Relaxed structures from a DFT study of a free-standing (110) film of 8 cation layers cut from monoclinic (P21/c) ZrO2; with 3 NH3 taken up on each face per 39 Å² cell

They can include metastable forms, forms that only their symmetry keeps from distorting, and reference structures, such as a clean host or a free molecule. Many lattices were held, and may come from another functional. Learned potentials proposed many of the starting structures, and made any amorphous part.

A film (18 H, 6 N, 32 O and 16 Zr atoms), relaxed in r2SCAN+rVV10:
72
Lattice="5.2913 0 0 -0.8144 7.2829 0 0 0 33.8" pbc="T T F"
H 2.472 2.241 6.991
N 1.87 2.023 7.779
H 1.167 2.756 7.841
H 4.212 0.176 7.996
H 0.533 0.493 8.131
H 3.876 3.776 8.092
H 4.395 6.227 8.435
N 4.23 7.238 8.535
H 2.41 2.081 8.649
O 4.479 4.257 8.665
H 1.976 5.751 9.67
H 1.365 7.256 9.685
N 1.913 6.596 10.234
O 3.358 2.086 10.374
O 0.629 2.003 10.473
Zr 4.716 3.718 10.639
Zr 4.647 0.41 10.818
O 4.569 5.775 11.111
O 1.256 4.144 11.636
Zr 2.058 2.235 12.034
Zr 1.097 6.063 12.317
O 0.719 0.549 12.544
O 3.345 0.457 12.543
O 3.823 3.41 12.46
O -0.237 5.523 14.003
O 2.396 5.596 13.957
O 1.93 2.725 14.079
Zr 4.633 0.026 14.231
Zr 3.74 3.86 14.437
O 4.572 2 14.787
O 1.151 0.304 15.384
Zr 1.166 5.737 15.75
Zr 1.108 2.291 15.915
O -0.131 4.074 16.149
O 2.989 6.875 16.062
O 2.511 4.011 16.224
O 2.408 1.823 17.577
O 5.05 1.76 17.653
O 1.115 6.241 17.739
Zr 3.811 3.543 17.886
Zr 3.754 0.097 18.052
O 3.767 5.53 18.417
O 0.346 3.834 19.015
Zr 1.179 1.974 19.365
Zr 0.283 5.808 19.57
O 2.987 3.111 19.722
O 2.522 0.238 19.844
O 5.155 0.311 19.799
O 1.094 2.423 21.341
O 4.198 5.285 21.257
O 1.571 5.376 21.259
Zr 3.006 7.054 21.484
Zr 2.858 3.599 21.767
O 3.661 1.69 22.163
O 0.346 0.059 22.691
Zr 0.269 5.424 22.983
Zr 0.198 2.116 23.162
O 4.286 3.832 23.328
O 1.557 3.747 23.427
N 2.188 6.522 23.567
H 2.939 0.084 24.131
H 2.737 5.862 24.115
O 0.422 1.578 25.138
H 2.5 3.751 25.151
N -0.133 5.879 25.266
H -0.303 6.889 25.364
H 1.023 2.057 25.715
H 4.38 5.338 25.668
H 0.699 5.663 25.807
H 3.744 3.073 25.957
N 3.042 3.807 26.021
H 2.441 3.59 26.809

A film (18 H, 6 N, 32 O and 16 Zr atoms), relaxed in r2SCAN+rVV10:
72
Lattice="5.2913 0 0 -0.8144 7.2829 0 0 0 33.8" pbc="T T F"
H 2.468 2.244 6.98
N 1.865 2.028 7.766
H 1.164 2.763 7.828
H 4.207 0.18 7.985
H 0.528 0.501 8.12
H 3.876 3.779 8.08
H 4.392 6.233 8.423
N 4.226 7.244 8.523
H 2.405 2.085 8.637
O 4.477 4.261 8.653
H 1.973 5.754 9.659
H 1.359 7.258 9.674
N 1.908 6.599 10.222
O 3.352 2.09 10.363
O 0.623 2.007 10.462
Zr 4.711 3.721 10.628
Zr 4.642 0.414 10.807
O 4.564 5.779 11.099
O 1.25 4.147 11.625
Zr 2.052 2.239 12.023
Zr 1.091 6.067 12.306
O 3.817 3.414 12.449
O 3.34 0.461 12.531
O 0.713 0.553 12.532
O 2.39 5.599 13.946
O -0.243 5.527 13.992
O 1.924 2.728 14.069
Zr 4.627 0.03 14.219
Zr 3.733 3.863 14.426
O 4.565 2.004 14.776
O 1.144 0.308 15.373
Zr 1.159 5.74 15.737
Zr 1.101 2.295 15.905
O -0.138 4.078 16.138
O 2.982 6.879 16.05
O 2.504 4.015 16.213
O 2.401 1.827 17.567
O 5.043 1.764 17.642
O 1.109 6.245 17.727
Zr 3.805 3.546 17.876
Zr 3.747 0.102 18.039
O 3.761 5.533 18.405
O 0.34 3.837 19.004
Zr 1.174 1.978 19.357
Zr 0.278 5.811 19.556
O 2.982 3.111 19.713
O 2.517 0.243 19.832
O 5.148 0.312 19.786
O 4.192 5.278 21.244
O 1.568 5.381 21.243
O 1.09 2.421 21.335
Zr 3.004 7.061 21.471
Zr 2.851 3.598 21.761
O 3.655 1.693 22.169
O 0.34 0.056 22.66
Zr 0.265 5.421 22.956
Zr 0.196 2.118 23.167
O 4.273 3.843 23.339
O 1.55 3.759 23.411
N 2.176 6.523 23.559
H 2.957 0.074 24.142
H 2.733 5.837 24.063
O 0.454 1.543 25.11
H 2.771 3.312 25.168
N -0.16 5.935 25.241
H -0.299 6.961 25.306
H 1.253 1.864 25.585
H 4.336 5.447 25.642
H 0.647 5.695 25.808
H 3.852 2.352 25.94
N 2.902 2.721 25.992
H 2.842 3.302 26.82

A film (18 H, 6 N, 32 O and 16 Zr atoms), relaxed in r2SCAN+rVV10:
72
Lattice="5.2913 0 0 -0.8144 7.2829 0 0 0 33.8" pbc="T T F"
H 2.446 2.258 6.977
N 1.846 2.038 7.764
H 1.143 2.772 7.831
H 4.194 0.186 7.983
H 0.513 0.506 8.119
H 3.861 3.784 8.078
H 4.378 6.238 8.421
N 4.212 7.249 8.522
H 2.388 2.093 8.634
O 4.463 4.265 8.652
H 1.958 5.758 9.657
H 1.345 7.262 9.673
N 1.894 6.603 10.221
O 3.338 2.094 10.362
O 0.609 2.011 10.461
Zr 4.697 3.726 10.627
Zr 4.627 0.418 10.806
O 4.55 5.783 11.097
O 1.235 4.152 11.625
Zr 2.038 2.244 12.022
Zr 1.076 6.071 12.305
O 3.802 3.419 12.448
O 3.325 0.466 12.53
O 0.698 0.557 12.531
O 2.375 5.604 13.945
O -0.258 5.532 13.99
O 1.91 2.732 14.068
Zr 4.614 0.035 14.218
Zr 3.717 3.868 14.425
O 4.551 2.009 14.775
O 1.13 0.313 15.373
Zr 1.144 5.745 15.736
Zr 1.086 2.3 15.905
O 2.968 6.884 16.048
O -0.153 4.084 16.136
O 2.489 4.02 16.212
O 2.388 1.832 17.565
O 5.029 1.77 17.641
O 1.095 6.252 17.726
Zr 3.791 3.552 17.874
Zr 3.733 0.108 18.036
O 3.748 5.539 18.404
O 0.328 3.844 19.001
Zr 1.161 1.985 19.358
Zr 0.266 5.816 19.553
O 2.969 3.121 19.711
O 2.507 0.247 19.831
O 5.137 0.317 19.783
O 4.181 5.289 21.247
O 1.555 5.387 21.244
O 1.078 2.424 21.328
Zr 2.998 7.068 21.465
Zr 2.825 3.606 21.755
O 3.651 1.707 22.155
O 0.353 0.075 22.656
Zr 0.25 5.439 22.959
Zr 0.157 2.137 23.176
O 4.245 3.861 23.345
O 1.52 3.754 23.409
N 2.189 6.513 23.554
H 2.727 5.792 24.032
H 3.034 0.052 24.152
O 0.167 1.505 25.135
H 2.913 3.241 25.183
N -0.18 5.958 25.241
H -0.391 6.975 25.303
H 4.642 1.798 25.603
H 4.346 5.431 25.648
H 0.641 5.772 25.807
H 1.991 2.17 25.963
N 2.921 2.594 25.973
H 2.985 3.145 26.823
